Relaxed point defects in CdP2 (P43212)

Each is one defect in a periodic cell, named by the atoms that it adds and removes. Nearby atoms may have rearranged, and its site needn't be the most stable one. Unless it was free, the lattice is the bulk crystal's, which may come from another functional.

Cu in place of one Cd atom (Cd63CuP128, charge -1), relaxed in r2SCAN:
192
Lattice="10.6356 10.6356 0 -10.6356 10.6356 0 0 0 19.8375" pbc="T T T"
Cd -1.949 6.096 1.003
Cd 3.313 6.08 0.97
Cd -1.984 11.445 0.967
Cd 3.342 11.444 0.967
Cd -7.329 11.505 1.012
Cd 8.73 11.452 1.032
Cd -1.991 16.775 0.976
Cd 3.342 16.777 0.981
P 1.524 4.247 1.341
P -3.758 4.266 1.34
P -3.789 9.606 1.302
P 1.528 9.605 1.298
P 6.866 9.625 1.297
P -9.133 9.664 1.344
P -3.806 14.925 1.308
P 1.524 14.933 1.304
P -2.714 2.767 2.514
P -0.103 5.127 2.539
P -8.082 8.123 2.456
P -2.754 8.096 2.462
P 2.562 8.092 2.453
P 7.907 8.132 2.469
P -5.414 10.507 2.493
P -0.098 10.501 2.499
P 5.226 10.502 2.496
P -2.764 13.419 2.467
P 2.56 13.423 2.463
P -5.447 15.79 2.513
P -0.101 15.83 2.508
P 5.233 15.815 2.505
P 2.421 2.712 2.593
P 10.613 10.639 2.637
P -0.974 3.504 3.699
P -6.449 9.002 3.657
P -1.128 8.989 3.661
P 4.189 8.99 3.655
P -6.499 14.281 3.672
P -1.138 14.321 3.666
P 4.187 14.313 3.665
P -1.109 19.691 3.674
Cu 0.71 1.851 3.912
Cd 0.676 7.125 3.984
Cd 6.009 7.148 3.98
Cd -4.644 7.165 4.009
Cd -4.662 12.482 4.004
Cd 0.674 12.48 3.999
Cd 6.011 12.476 3.999
Cd 0.671 17.833 3.997
Cd -1.8 4.583 5.855
Cd 3.454 4.637 5.911
Cd -1.849 9.958 5.913
Cd 3.475 9.952 5.915
Cd 8.784 9.983 5.913
Cd -7.253 10.054 5.858
Cd -1.85 15.283 5.927
Cd 3.472 15.285 5.915
P -9.113 11.861 6.033
P -3.654 6.428 6.245
P 1.626 6.462 6.262
P -3.686 11.772 6.257
P 1.634 11.774 6.26
P 6.933 11.775 6.273
P -3.689 17.094 6.262
P 1.637 17.101 6.251
P 0.135 0.148 7.336
P 2.489 2.733 7.366
P -5.18 5.421 7.407
P 0.123 5.419 7.423
P -8.099 8.113 7.423
P -2.783 8.07 7.448
P -5.208 10.722 7.381
P 0.125 10.741 7.42
P 5.433 10.736 7.433
P -5.201 16.056 7.414
P 0.131 16.073 7.422
P 2.525 8.081 7.463
P 7.842 8.089 7.455
P -2.801 13.399 7.466
P 2.529 13.402 7.459
P 7.842 13.396 7.462
P 1.038 3.784 8.591
P -4.299 9.112 8.596
P 1.021 9.119 8.626
P 6.337 9.111 8.627
P -4.324 14.422 8.619
P 1.022 14.44 8.619
P 6.338 14.434 8.62
P 1.028 19.802 8.566
Cd -0.796 1.972 8.926
Cd -6.143 7.307 8.927
Cd -6.19 12.602 8.894
Cd -0.8 17.979 8.948
Cd -0.814 7.296 8.952
Cd 4.503 7.298 8.955
Cd -0.817 12.625 8.954
Cd 4.503 12.623 8.963
Cd 1.985 4.493 10.849
Cd -8.66 9.834 10.842
Cd -3.334 4.508 10.87
Cd -3.341 9.819 10.858
Cd 1.985 9.823 10.878
Cd 7.306 9.829 10.874
Cd -3.337 15.143 10.863
Cd 1.985 15.142 10.875
P -1.521 6.346 11.218
P 3.796 6.341 11.216
P -6.841 11.671 11.201
P -1.522 11.66 11.215
P 3.798 11.662 11.224
P 9.121 11.669 11.206
P -1.516 16.988 11.207
P 3.799 16.986 11.202
P 0.103 0.126 12.409
P 0.106 5.44 12.409
P 5.422 5.444 12.416
P -5.218 5.45 12.412
P 2.762 7.845 12.381
P -2.559 7.851 12.38
P -5.22 10.765 12.402
P 0.101 10.763 12.42
P 5.423 10.763 12.423
P -7.874 13.167 12.377
P -2.559 13.167 12.376
P 2.761 13.168 12.385
P 8.083 13.17 12.374
P 0.102 16.084 12.415
P -2.554 18.486 12.38
P 2.757 18.492 12.361
P 1.14 1.628 13.577
P 1.138 6.944 13.579
P 6.458 6.949 13.58
P -4.184 6.953 13.583
P -4.183 12.264 13.575
P 1.136 12.269 13.584
P 6.462 12.271 13.58
P 1.143 17.59 13.575
Cd -0.673 3.47 13.922
Cd -6.003 8.796 13.916
Cd -0.676 8.785 13.922
Cd 4.643 8.787 13.923
Cd -5.996 14.106 13.921
Cd -0.68 14.11 13.918
Cd 4.647 14.111 13.921
Cd -0.673 19.429 13.921
Cd -3.469 5.986 15.844
Cd 1.843 5.989 15.845
Cd -8.792 11.316 15.846
Cd -3.48 11.307 15.844
Cd 1.848 11.306 15.843
Cd 7.17 11.315 15.846
Cd -3.474 16.631 15.845
Cd 1.851 16.639 15.846
P -1.627 4.174 16.187
P 3.685 4.179 16.182
P -6.955 9.498 16.187
P -1.636 9.491 16.184
P 3.687 9.493 16.185
P 9.006 9.497 16.182
P -1.634 14.816 16.18
P 3.69 14.818 16.183
P 5.191 5.215 17.347
P -0.128 10.528 17.343
P 5.195 10.53 17.345
P 10.51 10.532 17.348
P -0.127 15.852 17.342
P -2.525 2.552 17.394
P -0.122 5.206 17.355
P -7.856 7.881 17.399
P -2.529 7.865 17.389
P 2.787 7.87 17.387
P -5.451 10.534 17.354
P -7.851 13.195 17.389
P -2.532 13.191 17.38
P 2.792 13.191 17.381
P 5.195 15.846 17.355
P -2.528 18.509 17.384
P -6.344 6.837 18.549
P -1.025 12.155 18.542
P 4.297 12.156 18.544
P -1.023 17.475 18.548
P -1.025 1.51 18.558
P -1.028 6.825 18.557
P 4.288 6.832 18.555
P -6.355 12.155 18.559
Cd 0.811 3.325 18.92
Cd -4.506 8.648 18.891
Cd 0.807 8.642 18.888
Cd 6.134 8.649 18.898
Cd -4.511 13.963 18.889
Cd 0.815 13.971 18.886
Cd 6.147 13.968 18.916
Cd 0.806 19.312 18.934

Cu in place of one Cd atom (Cd63CuP128, charge +1), relaxed in r2SCAN:
192
Lattice="10.6356 10.6356 0 -10.6356 10.6356 0 0 0 19.8375" pbc="T T T"
Cd -1.953 6.105 0.981
Cd 3.342 6.094 0.969
Cd -1.965 11.446 0.965
Cd 3.341 11.442 0.96
Cd 8.708 11.431 1.003
Cd -7.309 11.498 1.024
Cd -1.98 16.77 0.967
Cd 3.36 16.761 0.976
P -3.729 4.24 1.336
P 1.545 4.26 1.34
P -3.776 9.606 1.299
P 1.538 9.599 1.302
P 6.86 9.616 1.306
P -3.793 14.923 1.313
P 1.54 14.927 1.312
P -9.12 9.663 1.367
P -0.089 5.133 2.517
P -8.068 8.109 2.464
P -2.742 8.095 2.46
P 2.573 8.088 2.46
P 7.921 8.131 2.467
P -5.399 10.496 2.5
P -0.083 10.5 2.502
P 5.222 10.498 2.498
P -2.747 13.417 2.47
P 2.567 13.413 2.47
P -5.427 15.795 2.517
P -0.096 15.823 2.501
P 5.262 15.791 2.503
P 2.445 2.734 2.62
P -2.711 2.754 2.555
P 10.607 10.631 2.644
P -0.924 3.465 3.655
P -6.428 8.981 3.656
P -1.12 8.99 3.659
P 4.2 8.981 3.661
P -6.47 14.29 3.685
P -1.123 14.315 3.67
P 4.196 14.305 3.665
P -1.098 19.685 3.691
Cu 0.742 1.825 3.946
Cd -4.621 7.147 4.005
Cd 0.686 7.137 3.993
Cd 6.022 7.149 3.999
Cd 5.984 12.45 4.032
Cd -4.631 12.47 4.008
Cd 0.686 12.474 4.009
Cd 0.69 17.81 3.999
Cd -1.747 4.542 5.887
Cd 3.492 4.648 5.922
Cd -7.183 9.998 5.874
Cd -1.817 9.954 5.918
Cd 3.491 9.955 5.917
Cd 8.796 9.958 5.933
Cd -1.827 15.273 5.932
Cd 3.49 15.272 5.919
P -9.048 11.804 6.046
P -3.612 6.405 6.228
P 1.646 6.458 6.262
P -3.661 11.764 6.258
P 1.654 11.77 6.264
P 6.957 11.753 6.286
P -3.665 17.084 6.266
P 1.652 17.087 6.253
P 2.525 2.716 7.349
P -10.466 10.768 7.34
P -5.138 5.401 7.39
P 0.157 5.402 7.426
P -8.072 8.083 7.428
P -2.753 8.055 7.436
P -5.174 10.712 7.393
P 0.15 10.732 7.426
P 5.448 10.729 7.443
P -5.176 16.056 7.427
P 0.149 16.059 7.424
P 2.545 8.073 7.463
P 7.86 8.075 7.465
P -2.78 13.391 7.468
P 2.55 13.396 7.464
P 7.869 13.368 7.468
P 1.084 3.764 8.588
P -4.268 9.089 8.59
P 1.043 9.107 8.632
P 6.355 9.101 8.63
P -4.304 14.414 8.619
P 1.042 14.43 8.623
P 6.366 14.419 8.62
P 1.053 19.776 8.564
Cd -0.758 1.968 8.949
Cd -6.103 7.281 8.935
Cd -6.152 12.584 8.913
Cd -0.797 7.291 8.962
Cd 4.524 7.296 8.971
Cd -0.796 12.617 8.964
Cd 4.515 12.618 8.973
Cd -0.783 17.957 8.957
Cd -3.321 4.501 10.882
Cd 2.006 4.486 10.863
Cd -8.647 9.827 10.853
Cd -3.323 9.808 10.862
Cd 2 9.818 10.888
Cd 7.313 9.818 10.885
Cd -3.324 15.135 10.873
Cd 1.998 15.134 10.882
P -1.508 6.336 11.219
P 3.806 6.336 11.222
P -6.833 11.663 11.205
P -1.509 11.653 11.219
P 3.809 11.659 11.229
P 9.133 11.657 11.21
P -1.502 16.978 11.215
P 3.811 16.976 11.203
P 0.116 0.121 12.413
P -5.207 5.447 12.416
P 0.12 5.434 12.409
P 5.434 5.442 12.418
P -2.544 7.844 12.382
P 2.774 7.841 12.389
P -5.208 10.759 12.399
P 0.113 10.758 12.422
P 5.434 10.759 12.425
P -7.862 13.161 12.383
P -2.548 13.16 12.381
P 2.773 13.164 12.392
P 8.098 13.163 12.38
P 0.118 16.079 12.42
P -2.542 18.48 12.385
P 2.772 18.486 12.366
P 1.149 1.628 13.579
P 1.149 6.939 13.58
P 6.469 6.947 13.583
P -4.174 6.955 13.583
P -4.173 12.257 13.575
P 1.144 12.269 13.586
P 6.474 12.268 13.582
P 1.156 17.591 13.576
Cd -0.66 3.47 13.925
Cd -5.993 8.801 13.921
Cd -0.665 8.781 13.925
Cd 4.655 8.785 13.927
Cd -5.984 14.103 13.92
Cd -0.669 14.108 13.924
Cd 4.657 14.107 13.923
Cd -0.666 19.425 13.927
Cd -3.458 5.986 15.839
Cd 1.854 5.991 15.845
Cd -8.791 11.324 15.847
Cd -3.466 11.306 15.843
Cd 1.857 11.307 15.843
Cd 7.177 11.31 15.844
Cd -3.46 16.633 15.843
Cd 1.855 16.632 15.848
P -1.618 4.175 16.188
P 3.698 4.176 16.187
P -6.957 9.511 16.202
P -1.623 9.493 16.186
P 3.697 9.493 16.188
P 9.017 9.499 16.188
P -1.624 14.82 16.185
P 3.705 14.814 16.189
P 5.204 5.215 17.347
P -0.117 10.533 17.344
P 5.203 10.531 17.346
P -2.515 2.551 17.388
P -0.113 5.208 17.355
P -7.845 7.883 17.405
P -2.517 7.865 17.385
P 2.798 7.871 17.39
P -5.445 10.539 17.367
P 10.52 10.535 17.353
P -7.842 13.2 17.395
P -2.521 13.191 17.38
P 2.803 13.19 17.385
P -0.115 15.848 17.351
P 5.205 15.852 17.356
P -2.513 18.509 17.386
P -1.015 12.158 18.543
P 4.307 12.155 18.549
P -1.005 17.478 18.549
P -1.013 1.516 18.558
P -6.333 6.843 18.555
P -1.014 6.831 18.552
P 4.3 6.831 18.554
P -6.344 12.162 18.572
Cd 0.818 3.332 18.914
Cd -4.487 8.646 18.887
Cd 0.819 8.648 18.885
Cd 6.147 8.647 18.884
Cd -4.493 13.965 18.888
Cd 0.827 13.967 18.889
Cd 6.154 13.959 18.901
Cd 0.811 19.318 18.934

Cu in place of one Cd atom (Cd63CuP128, atomic moments summing to 0.6 μB), relaxed in r2SCAN:
192
Lattice="10.6356 10.6356 0 -10.6356 10.6356 0 0 0 19.8375" pbc="T T T"
Cd -1.96 6.107 0.985
Cd 3.327 6.09 0.97
Cd -1.977 11.445 0.965
Cd 3.332 11.441 0.96
Cd 8.7 11.432 1.007
Cd -7.316 11.508 1.027
Cd -1.986 16.768 0.972
Cd 3.348 16.764 0.98
P -3.744 4.249 1.332
P 1.528 4.258 1.34
P -3.785 9.606 1.301
P 1.527 9.6 1.301
P 6.852 9.616 1.304
P -3.802 14.924 1.31
P 1.527 14.928 1.309
P -9.129 9.672 1.365
P -2.727 2.755 2.545
P -0.104 5.135 2.521
P -8.083 8.116 2.462
P -2.753 8.095 2.46
P 2.562 8.088 2.457
P 7.911 8.132 2.468
P -5.409 10.5 2.501
P -0.095 10.498 2.502
P 5.213 10.498 2.496
P -2.759 13.417 2.468
P 2.556 13.413 2.466
P -5.44 15.793 2.515
P -0.102 15.824 2.508
P 5.247 15.795 2.505
P 2.431 2.734 2.614
P 10.593 10.636 2.642
P -0.95 3.473 3.658
P -6.443 8.988 3.658
P -1.129 8.988 3.66
P 4.188 8.984 3.66
P -6.483 14.29 3.686
P -1.136 14.315 3.67
P 4.183 14.305 3.664
P -1.108 19.686 3.69
Cu 0.731 1.838 3.949
Cd 0.675 7.134 3.992
Cd 6.012 7.148 3.993
Cd -4.635 7.155 4.004
Cd -4.647 12.476 4.007
Cd 0.674 12.474 4.006
Cd 5.974 12.452 4.027
Cd 0.676 17.814 4.001
Cd -1.769 4.55 5.889
Cd 3.472 4.646 5.921
Cd -7.217 10.019 5.871
Cd -1.837 9.957 5.915
Cd 3.475 9.952 5.918
Cd 8.783 9.964 5.93
Cd -1.843 15.276 5.931
Cd 3.475 15.276 5.918
P -9.081 11.825 6.053
P -3.635 6.414 6.232
P 1.635 6.46 6.261
P -3.676 11.768 6.257
P 1.638 11.77 6.263
P 6.941 11.758 6.281
P -3.682 17.088 6.266
P 1.64 17.09 6.253
P -10.489 10.771 7.341
P 2.508 2.726 7.361
P -5.161 5.408 7.393
P 0.14 5.412 7.428
P -8.09 8.095 7.428
P -2.77 8.061 7.44
P -5.193 10.717 7.389
P 0.133 10.734 7.424
P 5.434 10.73 7.44
P -5.192 16.055 7.423
P 0.135 16.064 7.426
P 2.532 8.076 7.464
P 7.847 8.079 7.465
P -2.792 13.393 7.468
P 2.534 13.397 7.462
P 7.851 13.373 7.469
P 1.059 3.773 8.59
P -4.286 9.099 8.592
P 1.028 9.112 8.629
P 6.341 9.105 8.632
P -4.316 14.417 8.621
P 1.027 14.433 8.623
P 6.35 14.425 8.621
P 1.037 19.785 8.569
Cd -0.778 1.969 8.944
Cd -6.126 7.292 8.932
Cd -6.171 12.593 8.908
Cd -0.809 7.296 8.96
Cd 4.509 7.295 8.965
Cd -0.811 12.619 8.96
Cd 4.503 12.62 8.969
Cd -0.795 17.964 8.956
Cd -3.331 4.504 10.879
Cd 1.993 4.49 10.859
Cd -8.657 9.83 10.851
Cd -3.334 9.814 10.861
Cd 1.989 9.82 10.884
Cd 7.306 9.822 10.882
Cd -3.334 15.138 10.869
Cd 1.988 15.136 10.88
P -1.518 6.34 11.219
P 3.799 6.339 11.221
P -6.841 11.666 11.204
P -1.518 11.656 11.219
P 3.8 11.66 11.228
P 9.123 11.661 11.211
P -1.513 16.981 11.214
P 3.802 16.979 11.204
P 0.106 0.122 12.414
P -5.215 5.447 12.415
P 0.11 5.437 12.409
P 5.425 5.441 12.418
P -2.555 7.847 12.381
P 2.765 7.844 12.386
P -5.217 10.762 12.402
P 0.105 10.759 12.422
P 5.425 10.76 12.426
P -7.871 13.164 12.381
P -2.556 13.163 12.38
P 2.764 13.165 12.39
P 8.087 13.166 12.379
P 0.107 16.08 12.42
P -2.551 18.482 12.384
P 2.761 18.488 12.364
P 1.142 1.627 13.58
P 1.14 6.941 13.58
P 6.461 6.946 13.583
P -4.182 6.952 13.583
P -4.18 12.26 13.576
P 1.138 12.267 13.586
P 6.464 12.269 13.583
P 1.147 17.589 13.577
Cd -0.669 3.468 13.923
Cd -6.002 8.797 13.919
Cd -0.673 8.783 13.923
Cd 4.646 8.784 13.925
Cd -5.992 14.104 13.921
Cd -0.677 14.107 13.922
Cd 4.649 14.108 13.924
Cd -0.672 19.426 13.925
Cd -3.467 5.985 15.842
Cd 1.848 5.989 15.844
Cd -8.793 11.319 15.848
Cd -3.476 11.306 15.844
Cd 1.85 11.304 15.843
Cd 7.17 11.31 15.844
Cd -3.468 16.63 15.845
Cd 1.851 16.634 15.847
P -1.625 4.173 16.188
P 3.69 4.175 16.185
P -6.957 9.501 16.199
P -1.633 9.491 16.184
P 3.69 9.491 16.186
P 9.009 9.497 16.187
P -1.629 14.816 16.185
P 3.694 14.815 16.187
P 5.195 5.214 17.348
P -0.126 10.528 17.344
P 5.195 10.529 17.346
P -0.122 15.85 17.348
P -2.525 2.551 17.391
P -0.121 5.207 17.353
P -7.854 7.88 17.407
P -2.527 7.864 17.386
P 2.788 7.869 17.388
P -5.45 10.536 17.364
P 10.511 10.535 17.353
P -7.849 13.196 17.394
P -2.528 13.19 17.381
P 2.793 13.188 17.382
P 5.197 15.848 17.357
P -2.523 18.507 17.387
P -1.021 12.155 18.543
P 4.297 12.153 18.546
P -1.023 1.516 18.559
P -6.339 6.838 18.555
P -1.024 6.828 18.553
P 4.29 6.83 18.554
P -6.352 12.159 18.57
P -1.017 17.476 18.552
Cd 0.813 3.331 18.913
Cd -4.497 8.646 18.889
Cd 0.81 8.644 18.886
Cd 6.136 8.646 18.887
Cd -4.503 13.964 18.888
Cd 0.819 13.968 18.887
Cd 6.143 13.96 18.902
Cd 0.804 19.317 18.935
